Relaxed point defects in NiMn3Mo2N6 (R-3m)

Each is one defect in a periodic cell, named by the atoms that it adds and removes. Nearby atoms may have rearranged, and its site needn't be the most stable one. Unless it was free, the lattice is the bulk crystal's, which may come from another functional.

One N vacancy (Mn36Mo24N71Ni12), relaxed in r2SCAN:
143
Lattice="0 10.0258 0.0283 -8.7515 -15.0388 -0.0425 -17.5029 -41.7304 15.511" pbc="T T T"
Ni -8.751 -15.035 -0.039
Ni -7.293 -12.53 -0.031
Ni -8.751 -10.023 -0.026
Ni -5.834 -10.024 -0.027
Ni -7.294 -7.516 -0.021
Ni -4.376 -7.517 -0.02
Ni -5.836 -5.009 -0.012
Ni -2.918 -5.011 -0.013
Ni -4.376 -2.504 -0.005
Ni -1.458 -2.503 -0.007
Ni -2.916 0.004 0.003
Ni -1.459 2.509 0.012
N -10.21 -15.898 1.297
N -8.751 -13.392 1.307
N -10.209 -10.888 1.31
N -7.293 -10.888 1.31
N -8.751 -8.38 1.317
N -5.835 -8.38 1.313
N -7.293 -5.872 1.325
N -4.377 -5.874 1.323
N -5.835 -3.367 1.334
N -2.917 -3.367 1.327
N -4.374 -0.861 1.337
N -2.917 1.646 1.348
Mo -11.668 -20.085 2.574
Mo -10.21 -17.577 2.583
Mo -11.67 -15.07 2.594
Mo -8.751 -15.07 2.592
Mo -10.211 -12.564 2.603
Mo -7.292 -12.564 2.603
Mo -8.751 -10.059 2.606
Mo -5.834 -10.059 2.602
Mo -7.293 -7.551 2.611
Mo -4.377 -7.552 2.61
Mo -5.833 -5.044 2.622
Mo -4.374 -2.539 2.625
N -13.126 -20.917 3.868
N -11.668 -18.413 3.87
N -13.128 -15.904 3.882
N -10.212 -15.901 3.884
N -11.676 -13.392 3.899
N -8.751 -13.397 3.893
N -10.21 -10.888 3.897
N -7.293 -10.888 3.897
N -8.751 -8.381 3.908
N -5.835 -8.387 3.898
N -7.291 -5.875 3.912
N -5.827 -3.366 3.927
Mn -14.589 -25.091 5.327
Mn -13.111 -22.593 5.328
Mn -14.59 -20.087 5.35
Mn -11.665 -20.078 5.341
Mn -13.144 -17.58 5.343
Mn -10.211 -17.574 5.343
Mn -11.665 -15.074 5.364
Mn -8.751 -15.064 5.355
Mn -10.201 -12.559 5.376
Mn -7.302 -12.559 5.376
Mn -8.751 -10.041 5.37
Mn -7.292 -7.548 5.371
N -14.549 -21.726 6.542
N -16.055 -29.234 6.574
N -14.596 -26.72 6.568
N -16.048 -24.213 6.58
N -13.12 -24.21 6.566
N -11.658 -21.707 6.583
N -13.134 -19.198 6.58
N -10.207 -19.2 6.595
N -11.706 -16.713 6.556
N -8.751 -16.676 6.615
N -10.199 -14.195 6.617
N -8.751 -11.678 6.595
Mn -17.503 -33.389 7.734
Mn -16.034 -30.894 7.718
Mn -14.592 -28.391 7.742
Mn -16.054 -25.887 7.742
Mn -13.14 -25.884 7.742
Mn -14.583 -23.362 7.744
Mn -11.662 -23.378 7.756
Mn -13.115 -20.871 7.756
Mn -10.2 -20.874 7.756
Mn -11.671 -18.349 7.758
Mn -10.22 -15.855 7.761
Mn -8.751 -13.34 7.766
N -17.503 -35.069 8.893
N -16.071 -32.516 8.915
N -14.615 -30.054 8.909
N -16.065 -27.588 8.921
N -13.132 -27.546 8.914
N -14.582 -25.037 8.92
N -11.639 -25.041 8.923
N -10.19 -22.575 8.935
N -13.122 -22.533 8.929
N -11.672 -20.024 8.934
N -10.183 -17.478 8.958
Mn -18.962 -39.21 10.139
Mn -17.503 -36.699 10.128
Mn -18.963 -34.185 10.13
Mn -16.043 -34.185 10.13
Mn -14.587 -31.68 10.143
Mn -17.503 -31.692 10.175
Mn -16.044 -29.185 10.167
Mn -13.124 -29.174 10.151
Mn -14.59 -26.669 10.159
Mn -11.667 -26.668 10.158
Mn -13.13 -24.162 10.165
Mn -11.664 -21.656 10.173
N -20.421 -43.366 11.584
N -18.943 -40.853 11.57
N -20.416 -38.357 11.594
N -17.503 -38.371 11.59
N -18.962 -35.853 11.603
N -16.044 -35.853 11.603
N -17.503 -33.326 11.6
N -14.584 -33.34 11.613
N -16.063 -30.827 11.598
N -13.13 -30.834 11.618
N -14.59 -28.331 11.623
N -13.125 -25.821 11.633
Mo -21.879 -44.199 12.874
Mo -20.418 -41.692 12.877
Mo -21.878 -39.186 12.888
Mo -18.96 -39.186 12.89
Mo -20.42 -36.68 12.895
Mo -17.503 -36.681 12.893
Mo -18.963 -34.172 12.898
Mo -16.043 -34.172 12.898
Mo -17.503 -31.664 12.913
Mo -14.588 -31.666 12.905
Mo -16.046 -29.16 12.918
Mo -14.585 -26.654 12.923
N -23.34 -48.383 14.153
N -21.881 -45.877 14.161
N -23.337 -43.37 14.17
N -20.418 -43.37 14.167
N -21.876 -40.864 14.175
N -18.962 -40.863 14.175
N -20.42 -38.357 14.184
N -17.503 -38.356 14.186
N -18.961 -35.851 14.188
N -16.045 -35.851 14.188
N -17.503 -33.344 14.194
N -16.044 -30.837 14.204
